Relaxed structures from a DFT study of the etch step *TiCl + *Cl → TiCl2(g) (the Ti is an adatom, and takes Cl from the terrace) on Ti(0001) with 5.1 Cl per nm² on its terrace

They can include metastable forms and reference structures, such as a clean host or a free molecule. Learned potentials proposed many of the starting structures, and made any amorphous part.

A slab (Cl7Ti65, net moment 12.8 μB), relaxed in r2SCAN+rVV10 with the first 32 atoms held:
72
Lattice="11.7103 0 0 -5.8552 10.1414 0 0 0 22.5" pbc="T T F"
Ti 0 1.69 6
Ti 2.928 1.69 6
Ti 5.855 1.69 6
Ti 8.783 1.69 6
Ti -1.464 4.226 6
Ti 1.464 4.226 6
Ti 4.391 4.226 6
Ti 7.319 4.226 6
Ti -2.928 6.761 6
Ti 0 6.761 6
Ti 2.928 6.761 6
Ti 5.855 6.761 6
Ti -4.391 9.296 6
Ti -1.464 9.296 6
Ti 1.464 9.296 6
Ti 4.391 9.296 6
Ti 1.464 0.845 8.313
Ti 4.391 0.845 8.313
Ti 7.319 0.845 8.313
Ti 10.246 0.845 8.313
Ti 0 3.381 8.313
Ti 2.928 3.381 8.313
Ti 5.855 3.381 8.313
Ti 8.783 3.381 8.313
Ti -1.464 5.916 8.313
Ti 1.464 5.916 8.313
Ti 4.391 5.916 8.313
Ti 7.319 5.916 8.313
Ti -2.928 8.451 8.313
Ti 0 8.451 8.313
Ti 2.928 8.451 8.313
Ti 5.855 8.451 8.313
Ti 2.927 1.566 10.589
Ti 1.363 4.307 10.575
Ti 4.531 4.283 10.642
Ti 0.03 6.803 10.748
Ti 1.45 9.196 10.672
Ti -4.376 9.33 10.737
Ti 0.042 1.698 10.779
Ti 5.747 1.74 10.764
Ti 8.872 1.697 10.781
Ti -1.509 4.208 10.751
Ti 2.96 6.693 10.779
Ti 5.837 6.749 10.779
Ti -2.975 6.772 10.765
Ti -1.378 9.294 10.793
Ti 4.36 9.332 10.772
Ti 7.337 4.144 10.896
Ti 2.92 3.39 12.494
Ti 7.308 0.771 12.744
Ti 0.102 3.435 12.924
Ti -1.413 5.934 12.876
Ti 5.917 8.477 12.914
Ti 1.539 0.956 12.972
Ti 1.478 5.804 12.981
Ti 4.322 5.815 13.013
Ti -2.892 8.495 12.973
Ti 2.9 8.488 12.98
Ti 10.368 0.835 13.113
Ti 4.231 0.927 13.056
Ti 5.737 3.332 13.117
Ti 8.854 3.319 13.073
Ti 7.302 5.956 13.053
Ti -0.009 8.469 13.076
Cl 7.322 2.195 14.752
Ti 2.48 3.248 14.763
Cl -2.717 5.181 14.78
Cl 1.486 7.478 14.803
Cl 4.45 9.139 14.833
Cl 5.731 5.194 14.885
Cl -1.491 9.378 14.886
Cl 0.314 1.925 14.98

A slab (Cl7Ti65, net moment 13 μB), relaxed in r2SCAN+rVV10 with the first 32 atoms held:
72
Lattice="11.7103 0 0 -5.8552 10.1414 0 0 0 22.5" pbc="T T F"
Ti 0 1.69 6
Ti 2.928 1.69 6
Ti 5.855 1.69 6
Ti 8.783 1.69 6
Ti -1.464 4.226 6
Ti 1.464 4.226 6
Ti 4.391 4.226 6
Ti 7.319 4.226 6
Ti -2.928 6.761 6
Ti 0 6.761 6
Ti 2.928 6.761 6
Ti 5.855 6.761 6
Ti -4.391 9.296 6
Ti -1.464 9.296 6
Ti 1.464 9.296 6
Ti 4.391 9.296 6
Ti 1.464 0.845 8.313
Ti 4.391 0.845 8.313
Ti 7.319 0.845 8.313
Ti 10.246 0.845 8.313
Ti 0 3.381 8.313
Ti 2.928 3.381 8.313
Ti 5.855 3.381 8.313
Ti 8.783 3.381 8.313
Ti -1.464 5.916 8.313
Ti 1.464 5.916 8.313
Ti 4.391 5.916 8.313
Ti 7.319 5.916 8.313
Ti -2.928 8.451 8.313
Ti 0 8.451 8.313
Ti 2.928 8.451 8.313
Ti 5.855 8.451 8.313
Ti 2.97 1.531 10.617
Ti 1.335 4.282 10.611
Ti 4.505 4.267 10.559
Ti 8.828 1.736 10.692
Ti -2.957 6.765 10.731
Ti -4.461 9.308 10.737
Ti 0.062 1.725 10.778
Ti 5.798 1.766 10.776
Ti -1.485 4.175 10.8
Ti 7.342 4.196 10.786
Ti 2.891 6.669 10.765
Ti -0.027 6.799 10.768
Ti 5.831 6.803 10.815
Ti 1.503 9.199 10.813
Ti 4.359 9.294 10.797
Ti -1.337 9.35 10.763
Ti 2.917 3.373 12.491
Ti 7.365 0.833 12.798
Ti -2.916 8.534 12.839
Ti 1.562 0.946 12.929
Ti 4.299 5.755 12.905
Ti -1.49 5.923 12.927
Ti 4.361 0.937 13.048
Ti 10.214 0.871 13.004
Ti 0.115 3.397 13.031
Ti 5.698 3.486 13.03
Ti 7.332 5.857 13.027
Ti 5.863 8.506 13.048
Ti 8.72 3.358 13.069
Ti 1.403 5.797 13.081
Ti 3.062 8.298 13.099
Ti -0.059 8.429 13.081
Cl 5.996 0.139 14.774
Cl -1.375 2.64 14.827
Ti 2.944 3.788 14.77
Cl -4.221 7.629 14.76
Cl 7.192 4.109 14.901
Cl -0.224 6.684 14.879
Cl 4.392 9.383 14.893
Cl 3.057 6.34 14.995

A slab (Cl7Ti65, net moment 13.3 μB), relaxed in r2SCAN+rVV10 with the first 32 atoms held:
72
Lattice="11.7103 0 0 -5.8552 10.1414 0 0 0 22.5" pbc="T T F"
Ti 0 1.69 6
Ti 2.928 1.69 6
Ti 5.855 1.69 6
Ti 8.783 1.69 6
Ti -1.464 4.226 6
Ti 1.464 4.226 6
Ti 4.391 4.226 6
Ti 7.319 4.226 6
Ti -2.928 6.761 6
Ti 0 6.761 6
Ti 2.928 6.761 6
Ti 5.855 6.761 6
Ti -4.391 9.296 6
Ti -1.464 9.296 6
Ti 1.464 9.296 6
Ti 4.391 9.296 6
Ti 1.464 0.845 8.313
Ti 4.391 0.845 8.313
Ti 7.319 0.845 8.313
Ti 10.246 0.845 8.313
Ti 0 3.381 8.313
Ti 2.928 3.381 8.313
Ti 5.855 3.381 8.313
Ti 8.783 3.381 8.313
Ti -1.464 5.916 8.313
Ti 1.464 5.916 8.313
Ti 4.391 5.916 8.313
Ti 7.319 5.916 8.313
Ti -2.928 8.451 8.313
Ti 0 8.451 8.313
Ti 2.928 8.451 8.313
Ti 5.855 8.451 8.313
Ti 2.941 1.572 10.599
Ti 1.331 4.267 10.583
Ti 4.501 4.291 10.587
Ti 8.861 1.753 10.671
Ti 2.905 6.688 10.733
Ti 1.474 9.245 10.747
Ti 0.057 1.687 10.789
Ti 5.773 1.767 10.761
Ti -1.474 4.181 10.764
Ti 7.34 4.163 10.782
Ti -2.957 6.768 10.812
Ti 0.003 6.823 10.762
Ti 5.793 6.802 10.828
Ti -4.383 9.264 10.774
Ti 4.362 9.336 10.781
Ti -1.428 9.292 10.853
Ti 2.912 3.361 12.496
Ti 7.388 0.896 12.736
Ti 1.566 0.905 12.929
Ti 1.457 5.772 12.936
Ti -1.411 5.869 12.91
Ti 4.329 0.945 13.011
Ti 10.209 0.879 13.021
Ti 0.115 3.402 13.007
Ti 4.267 5.77 12.958
Ti 7.262 5.839 13.032
Ti 2.982 8.32 13.033
Ti 0.089 8.473 13.048
Ti 5.821 8.555 13.032
Ti 8.746 3.389 13.061
Ti 5.69 3.493 13.053
Ti -2.951 8.448 13.074
Cl 6.022 0.292 14.714
Cl -1.367 2.635 14.82
Ti 2.815 3.801 14.768
Cl -1.341 7.452 14.784
Cl 7.162 7.552 14.827
Cl 7.216 4.09 14.901
Cl 4.265 9.374 14.868
Cl 2.861 6.346 14.984

A slab (Cl5Ti64, net moment 7.1 μB), relaxed in r2SCAN+rVV10 with the first 32 atoms held:
69
Lattice="11.7103 0 0 -5.8552 10.1414 0 0 0 22.5" pbc="T T F"
Ti 0 1.69 6
Ti 2.928 1.69 6
Ti 5.855 1.69 6
Ti 8.783 1.69 6
Ti -1.464 4.226 6
Ti 1.464 4.226 6
Ti 4.391 4.226 6
Ti 7.319 4.226 6
Ti -2.928 6.761 6
Ti 0 6.761 6
Ti 2.928 6.761 6
Ti 5.855 6.761 6
Ti -4.391 9.296 6
Ti -1.464 9.296 6
Ti 1.464 9.296 6
Ti 4.391 9.296 6
Ti 1.464 0.845 8.313
Ti 4.391 0.845 8.313
Ti 7.319 0.845 8.313
Ti 10.246 0.845 8.313
Ti 0 3.381 8.313
Ti 2.928 3.381 8.313
Ti 5.855 3.381 8.313
Ti 8.783 3.381 8.313
Ti -1.464 5.916 8.313
Ti 1.464 5.916 8.313
Ti 4.391 5.916 8.313
Ti 7.319 5.916 8.313
Ti -2.928 8.451 8.313
Ti 0 8.451 8.313
Ti 2.928 8.451 8.313
Ti 5.855 8.451 8.313
Ti -0.002 1.708 10.701
Ti 2.943 1.725 10.698
Ti -1.423 4.203 10.655
Ti 4.377 4.217 10.711
Ti 7.326 4.242 10.731
Ti 2.921 6.77 10.682
Ti 4.427 9.305 10.736
Ti 8.757 1.64 10.795
Ti 5.902 1.67 10.814
Ti 1.466 4.241 10.758
Ti -2.953 6.756 10.808
Ti 0.037 6.814 10.764
Ti 5.837 6.76 10.773
Ti -1.524 9.242 10.828
Ti -4.364 9.262 10.782
Ti 1.405 9.358 10.825
Ti 1.479 0.871 12.864
Ti 4.329 0.874 12.939
Ti 10.337 0.875 12.938
Ti 0.011 3.378 12.909
Ti 2.923 3.367 12.935
Ti 5.801 3.446 12.925
Ti 8.866 3.442 12.875
Ti -1.42 5.816 12.879
Ti 1.5 5.921 12.923
Ti 4.308 5.897 12.882
Ti 2.928 8.417 12.902
Ti 7.251 5.863 12.98
Ti 5.816 8.472 12.968
Ti -2.98 8.404 13.126
Ti -0.003 8.458 13.065
Ti 7.357 0.9 13.169
Cl 5.685 0.101 14.828
Cl 7.376 2.959 14.759
Cl -1.386 7.31 14.794
Cl 7.068 7.501 14.837
Cl 3.215 10.014 14.783

A slab (Cl5Ti64, net moment 6 μB), relaxed in r2SCAN+rVV10 with the first 32 atoms held:
69
Lattice="11.7103 0 0 -5.8552 10.1414 0 0 0 22.5" pbc="T T F"
Ti 0 1.69 6
Ti 2.928 1.69 6
Ti 5.855 1.69 6
Ti 8.783 1.69 6
Ti -1.464 4.226 6
Ti 1.464 4.226 6
Ti 4.391 4.226 6
Ti 7.319 4.226 6
Ti -2.928 6.761 6
Ti 0 6.761 6
Ti 2.928 6.761 6
Ti 5.855 6.761 6
Ti -4.391 9.296 6
Ti -1.464 9.296 6
Ti 1.464 9.296 6
Ti 4.391 9.296 6
Ti 1.464 0.845 8.313
Ti 4.391 0.845 8.313
Ti 7.319 0.845 8.313
Ti 10.246 0.845 8.313
Ti 0 3.381 8.313
Ti 2.928 3.381 8.313
Ti 5.855 3.381 8.313
Ti 8.783 3.381 8.313
Ti -1.464 5.916 8.313
Ti 1.464 5.916 8.313
Ti 4.391 5.916 8.313
Ti 7.319 5.916 8.313
Ti -2.928 8.451 8.313
Ti 0 8.451 8.313
Ti 2.928 8.451 8.313
Ti 5.855 8.451 8.313
Ti 2.922 1.681 10.71
Ti 5.875 1.707 10.747
Ti 8.795 1.682 10.733
Ti -1.493 4.195 10.702
Ti 4.415 4.166 10.708
Ti -2.941 6.764 10.735
Ti 2.891 6.755 10.749
Ti 5.871 6.819 10.746
Ti 1.443 9.299 10.714
Ti 0.023 1.706 10.796
Ti 1.477 4.246 10.772
Ti 7.294 4.233 10.787
Ti 0.032 6.748 10.786
Ti -4.416 9.285 10.781
Ti -1.473 9.267 10.782
Ti 4.407 9.29 10.827
Ti 4.415 5.856 12.821
Ti 1.543 0.845 12.943
Ti 7.335 0.834 12.893
Ti 4.399 0.882 12.903
Ti -1.498 5.876 12.863
Ti 2.856 8.461 12.948
Ti 10.225 0.922 12.987
Ti 2.946 3.361 12.967
Ti 5.845 3.373 13.035
Ti 8.775 3.368 12.988
Ti -0.042 3.482 12.971
Ti 1.486 5.89 13.035
Ti 7.295 5.908 12.975
Ti -2.95 8.435 12.984
Ti 0.047 8.476 12.975
Ti 5.873 8.442 13.089
Cl 4.22 7.41 14.737
Cl -1.425 7.526 14.748
Cl 0.045 0.19 14.798
Cl 1.479 4.178 14.847
Cl 7.336 4.253 14.853

A slab (Cl5Ti64, net moment 6.4 μB), relaxed in r2SCAN+rVV10 with the first 32 atoms held:
69
Lattice="11.7103 0 0 -5.8552 10.1414 0 0 0 22.5" pbc="T T F"
Ti 0 1.69 6
Ti 2.928 1.69 6
Ti 5.855 1.69 6
Ti 8.783 1.69 6
Ti -1.464 4.226 6
Ti 1.464 4.226 6
Ti 4.391 4.226 6
Ti 7.319 4.226 6
Ti -2.928 6.761 6
Ti 0 6.761 6
Ti 2.928 6.761 6
Ti 5.855 6.761 6
Ti -4.391 9.296 6
Ti -1.464 9.296 6
Ti 1.464 9.296 6
Ti 4.391 9.296 6
Ti 1.464 0.845 8.313
Ti 4.391 0.845 8.313
Ti 7.319 0.845 8.313
Ti 10.246 0.845 8.313
Ti 0 3.381 8.313
Ti 2.928 3.381 8.313
Ti 5.855 3.381 8.313
Ti 8.783 3.381 8.313
Ti -1.464 5.916 8.313
Ti 1.464 5.916 8.313
Ti 4.391 5.916 8.313
Ti 7.319 5.916 8.313
Ti -2.928 8.451 8.313
Ti 0 8.451 8.313
Ti 2.928 8.451 8.313
Ti 5.855 8.451 8.313
Ti 5.845 1.696 10.718
Ti 8.766 1.731 10.686
Ti 1.472 4.24 10.722
Ti 4.396 4.207 10.709
Ti 2.928 6.784 10.719
Ti 5.889 6.765 10.706
Ti 2.876 1.632 10.77
Ti 0.046 1.671 10.754
Ti -1.461 4.222 10.825
Ti 7.306 4.242 10.778
Ti -2.909 6.72 10.768
Ti -0.036 6.736 10.785
Ti -4.414 9.314 10.811
Ti -1.437 9.303 10.754
Ti 1.48 9.287 10.764
Ti 4.345 9.273 10.792
Ti 4.419 0.905 12.929
Ti 7.34 0.868 12.948
Ti 10.195 0.925 12.881
Ti 2.955 3.376 12.869
Ti 5.823 3.365 12.92
Ti 1.53 5.911 12.914
Ti 4.407 5.914 12.868
Ti -2.896 8.423 12.937
Ti 8.739 3.335 12.974
Ti 0.059 3.352 12.957
Ti 7.265 5.961 12.971
Ti 2.863 8.38 13.035
Ti 5.809 8.386 12.962
Ti 0.028 8.453 12.974
Ti 1.44 0.854 13.106
Ti -1.472 5.939 13.086
Cl 0.185 5.049 14.781
Cl 8.605 5.021 14.804
Cl 1.436 9.352 14.846
Cl -2.742 10.071 14.783
Cl 5.59 10.066 14.77

A slab (Cl7Ti65, net moment 11.1 μB), relaxed in r2SCAN+rVV10 with the first 32 atoms held:
72
Lattice="11.7103 0 0 -5.8552 10.1414 0 0 0 22.5" pbc="T T F"
Ti 0 1.69 6
Ti 2.928 1.69 6
Ti 5.855 1.69 6
Ti 8.783 1.69 6
Ti -1.464 4.226 6
Ti 1.464 4.226 6
Ti 4.391 4.226 6
Ti 7.319 4.226 6
Ti -2.928 6.761 6
Ti 0 6.761 6
Ti 2.928 6.761 6
Ti 5.855 6.761 6
Ti -4.391 9.296 6
Ti -1.464 9.296 6
Ti 1.464 9.296 6
Ti 4.391 9.296 6
Ti 1.464 0.845 8.313
Ti 4.391 0.845 8.313
Ti 7.319 0.845 8.313
Ti 10.246 0.845 8.313
Ti 0 3.381 8.313
Ti 2.928 3.381 8.313
Ti 5.855 3.381 8.313
Ti 8.783 3.381 8.313
Ti -1.464 5.916 8.313
Ti 1.464 5.916 8.313
Ti 4.391 5.916 8.313
Ti 7.319 5.916 8.313
Ti -2.928 8.451 8.313
Ti 0 8.451 8.313
Ti 2.928 8.451 8.313
Ti 5.855 8.451 8.313
Ti 5.856 1.551 10.563
Ti 4.252 4.308 10.594
Ti 7.459 4.309 10.594
Ti 2.984 1.721 10.735
Ti 8.726 1.721 10.735
Ti 5.855 6.616 10.727
Ti -4.345 9.363 10.712
Ti 4.345 9.362 10.712
Ti -1.428 4.155 10.759
Ti 1.428 4.155 10.759
Ti -3.045 6.795 10.793
Ti 0 6.799 10.822
Ti 3.046 6.795 10.794
Ti -1.433 9.229 10.829
Ti 1.434 9.228 10.829
Ti 0 1.705 10.854
Ti 5.855 3.348 12.415
Ti 5.855 8.379 12.782
Ti 4.423 0.925 12.934
Ti 7.286 0.924 12.934
Ti -1.541 5.88 12.903
Ti 1.54 5.88 12.903
Ti 1.534 0.862 13.01
Ti 10.176 0.862 13.01
Ti 3.06 3.416 12.969
Ti 8.65 3.416 12.968
Ti -2.999 8.476 12.959
Ti 2.999 8.476 12.959
Ti 0 3.465 13.085
Ti 4.499 5.771 13.124
Ti 7.211 5.771 13.124
Ti 0 8.457 13.196
Ti 5.855 3.226 14.711
Cl 5.855 9.879 14.692
Cl 1.652 2.645 14.805
Cl 10.057 2.645 14.805
Cl -1.707 7.472 14.81
Cl 1.707 7.472 14.81
Cl 5.855 0.701 15.042
Cl 5.855 5.586 15.318

A slab (Cl7Ti65, net moment 10 μB), relaxed in r2SCAN+rVV10 with the first 32 atoms held:
72
Lattice="11.7103 0 0 -5.8552 10.1414 0 0 0 22.5" pbc="T T F"
Ti 0 1.69 6
Ti 2.928 1.69 6
Ti 5.855 1.69 6
Ti 8.783 1.69 6
Ti -1.464 4.226 6
Ti 1.464 4.226 6
Ti 4.391 4.226 6
Ti 7.319 4.226 6
Ti -2.928 6.761 6
Ti 0 6.761 6
Ti 2.928 6.761 6
Ti 5.855 6.761 6
Ti -4.391 9.296 6
Ti -1.464 9.296 6
Ti 1.464 9.296 6
Ti 4.391 9.296 6
Ti 1.464 0.845 8.313
Ti 4.391 0.845 8.313
Ti 7.319 0.845 8.313
Ti 10.246 0.845 8.313
Ti 0 3.381 8.313
Ti 2.928 3.381 8.313
Ti 5.855 3.381 8.313
Ti 8.783 3.381 8.313
Ti -1.464 5.916 8.313
Ti 1.464 5.916 8.313
Ti 4.391 5.916 8.313
Ti 7.319 5.916 8.313
Ti -2.928 8.451 8.313
Ti 0 8.451 8.313
Ti 2.928 8.451 8.313
Ti 5.855 8.451 8.313
Ti 4.374 4.052 10.587
Ti 2.781 6.827 10.582
Ti 6.029 6.86 10.635
Ti 8.778 1.592 10.696
Ti -1.415 4.259 10.748
Ti 7.176 4.298 10.747
Ti -4.442 9.336 10.723
Ti -0.029 1.711 10.755
Ti 2.893 1.71 10.763
Ti 5.967 1.694 10.792
Ti 1.525 4.254 10.788
Ti -0.051 6.721 10.778
Ti 4.442 9.179 10.811
Ti -1.456 9.331 10.753
Ti 1.526 9.337 10.751
Ti -2.913 6.651 10.852
Ti 4.41 5.929 12.417
Ti 8.729 3.337 12.739
Ti -2.959 8.498 12.882
Ti 0.07 8.453 12.882
Ti 1.485 0.834 12.961
Ti 10.248 0.844 12.994
Ti 4.41 0.932 12.968
Ti 0.041 3.375 12.991
Ti 3.009 3.51 13.028
Ti 1.578 5.95 13.022
Ti 2.975 8.318 12.986
Ti 7.312 0.834 13.089
Ti 5.727 3.465 13.051
Ti -1.401 5.873 13.087
Ti 5.918 8.302 13.112
Ti 7.205 5.882 13.163
Ti 4.276 5.901 14.735
Cl -1.445 7.826 14.733
Cl 0.047 1.717 14.834
Cl 8.802 4.757 14.765
Cl 2.994 9.996 14.817
Cl 5.816 1.764 14.884
Cl 2.229 4.661 15.187
Cl 6.259 7.139 15.341

A slab (Cl7Ti65, net moment 10.2 μB), relaxed in r2SCAN+rVV10 with the first 32 atoms held:
72
Lattice="11.7103 0 0 -5.8552 10.1414 0 0 0 22.5" pbc="T T F"
Ti 0 1.69 6
Ti 2.928 1.69 6
Ti 5.855 1.69 6
Ti 8.783 1.69 6
Ti -1.464 4.226 6
Ti 1.464 4.226 6
Ti 4.391 4.226 6
Ti 7.319 4.226 6
Ti -2.928 6.761 6
Ti 0 6.761 6
Ti 2.928 6.761 6
Ti 5.855 6.761 6
Ti -4.391 9.296 6
Ti -1.464 9.296 6
Ti 1.464 9.296 6
Ti 4.391 9.296 6
Ti 1.464 0.845 8.313
Ti 4.391 0.845 8.313
Ti 7.319 0.845 8.313
Ti 10.246 0.845 8.313
Ti 0 3.381 8.313
Ti 2.928 3.381 8.313
Ti 5.855 3.381 8.313
Ti 8.783 3.381 8.313
Ti -1.464 5.916 8.313
Ti 1.464 5.916 8.313
Ti 4.391 5.916 8.313
Ti 7.319 5.916 8.313
Ti -2.928 8.451 8.313
Ti 0 8.451 8.313
Ti 2.928 8.451 8.313
Ti 5.855 8.451 8.313
Ti 5.833 1.528 10.583
Ti 4.203 4.289 10.598
Ti 7.487 4.311 10.611
Ti -4.353 9.287 10.649
Ti 5.864 6.603 10.745
Ti -0.007 6.792 10.716
Ti -0.037 1.68 10.752
Ti 2.987 1.75 10.827
Ti 8.669 1.761 10.78
Ti -1.433 4.128 10.766
Ti 1.422 4.158 10.798
Ti -3.008 6.808 10.798
Ti 3.008 6.854 10.767
Ti -1.496 9.317 10.795
Ti 1.55 9.289 10.8
Ti 4.372 9.32 10.82
Ti 5.849 3.374 12.415
Ti -1.45 5.881 12.848
Ti 5.953 8.384 12.833
Ti 1.418 0.76 12.895
Ti 1.504 5.924 12.871
Ti 0.032 8.479 12.947
Ti 7.181 0.938 12.984
Ti 10.163 0.955 13.004
Ti 4.434 5.771 12.978
Ti -2.966 8.517 12.964
Ti 4.445 0.975 13.074
Ti -0.014 3.336 13.106
Ti 8.688 3.471 13.079
Ti 7.28 5.783 13.095
Ti 2.936 8.443 13.114
Ti 3.059 3.452 13.19
Ti 5.83 3.321 14.746
Cl -1.463 7.544 14.719
Cl 8.634 0.148 14.822
Cl 0.081 1.464 14.837
Cl 4.643 7.477 14.753
Cl 1.4 4.489 14.852
Cl 3.841 2.074 15.292
Cl 7.84 4.552 15.296
